Relaxed surfaces of AlCuO2 (P63/mmc)

Miller indices refer to the conventional cell with roughly a = 2.8 Å, c = 11.3 Å. A slab's termination, or an adsorbate's site, needn't be the most stable one. Unless it was free, the lattice is the bulk crystal's, which may come from another functional.

A (10-10) slab (10 Al, 10 Cu and 20 O atoms), relaxed in r2SCAN:
40
Lattice="2.8449 0 0 0 11.2951 0 0 0 25.6377" pbc="T T F"
O 0 6.61 7.09
Cu 0 8.471 7.076
O 0 10.333 7.09
Al 1.422 5.86 7.912
Al 1.422 11.082 7.912
O 0 0.951 8.619
O 0 4.697 8.619
Cu 0 2.824 8.728
O 1.422 6.612 9.592
Cu 1.422 8.471 9.59
O 1.422 10.33 9.592
Al 0 0.028 10.351
Al 0 5.62 10.351
O 1.422 0.974 11.164
Cu 1.422 2.824 11.165
O 1.422 4.673 11.164
O 0 6.602 12.001
Cu 0 8.471 11.993
O 0 10.34 12.001
Al 1.422 0 12.819
Al 1.422 5.648 12.819
O 0 0.955 13.636
Cu 0 2.824 13.644
O 0 4.693 13.636
O 1.422 6.622 14.473
Cu 1.422 8.471 14.473
O 1.422 10.321 14.473
Al 0 5.675 15.286
Al 0 11.267 15.286
O 1.422 0.965 16.046
Cu 1.422 2.824 16.048
O 1.422 4.683 16.046
Cu 0 8.471 16.909
O 0 6.598 17.018
O 0 10.344 17.018
Al 1.422 0.213 17.726
Al 1.422 5.435 17.726
O 0 0.963 18.548
O 0 4.685 18.548
Cu 0 2.824 18.561
